Relaxed crystal structures

SrIBrF (I4/mmm), relaxed in r2SCAN:
{"group": "I4/mmm", "cell": {"a": 4.172, "c": 30.127}, "sites": [["Sr", "4e", 0, 0, 0.2955], ["Br", "4e", 0, 0, 0.1609], ["I", "4e", 0, 0, 0.0445], ["F", "4d", 0, 0.5, 0.25]]}

SrIBrF (C2/m), relaxed in r2SCAN:
{"group": "C2/m", "cell": {"a": 5.887, "b": 5.968, "c": 13.354, "beta": 100}, "sites": [["Sr", "4i", 0.2916, 0, 0.1038], ["Br", "4i", 0.8299, 0, 0.2011], ["I", "4i", 0.5949, 0, 0.415], ["F", "4g", 0, 0.2494, 0]]}

SrCuTeF (P21/m), relaxed in r2SCAN:
{"group": "P2_1/m", "cell": {"a": 4.26, "b": 4.242, "c": 9.173, "beta": 91.73}, "sites": [["Sr", "2e", 0.2378, 0.25, 0.3543], ["Cu", "2e", 0.8013, 0.25, 0.0015], ["Te", "2e", 0.2751, 0.25, 0.8272], ["F", "2e", 0.7481, 0.25, 0.5001]]}

SrCuSF (Cmme), relaxed in PBE:
{"group": "Cmme", "cell": {"a": 5.809, "b": 5.7, "c": 9.044}, "sites": [["Sr", "4g", 0, 0.25, 0.3403], ["Cu", "4c", 0, 0, 0], ["S", "4g", 0, 0.25, 0.8157], ["F", "4b", 0.25, 0, 0.5]]}

SrCuSF (Cmme), relaxed in r2SCAN:
{"group": "Cmme", "cell": {"a": 5.743, "b": 5.643, "c": 8.989}, "sites": [["Sr", "4g", 0, 0.25, 0.3408], ["Cu", "4c", 0, 0, 0], ["S", "4g", 0, 0.25, 0.8153], ["F", "4b", 0.25, 0, 0.5]]}

SrMgPF (P4/nmm), relaxed in r2SCAN:
{"group": "P4/nmm", "origin": 2, "cell": {"a": 4.185, "c": 9.047}, "sites": [["Sr", "2c", 0.25, 0.25, 0.3511], ["Mg", "2a", 0.75, 0.25, 0], ["P", "2c", 0.25, 0.25, 0.8338], ["F", "2b", 0.75, 0.25, 0.5]]}
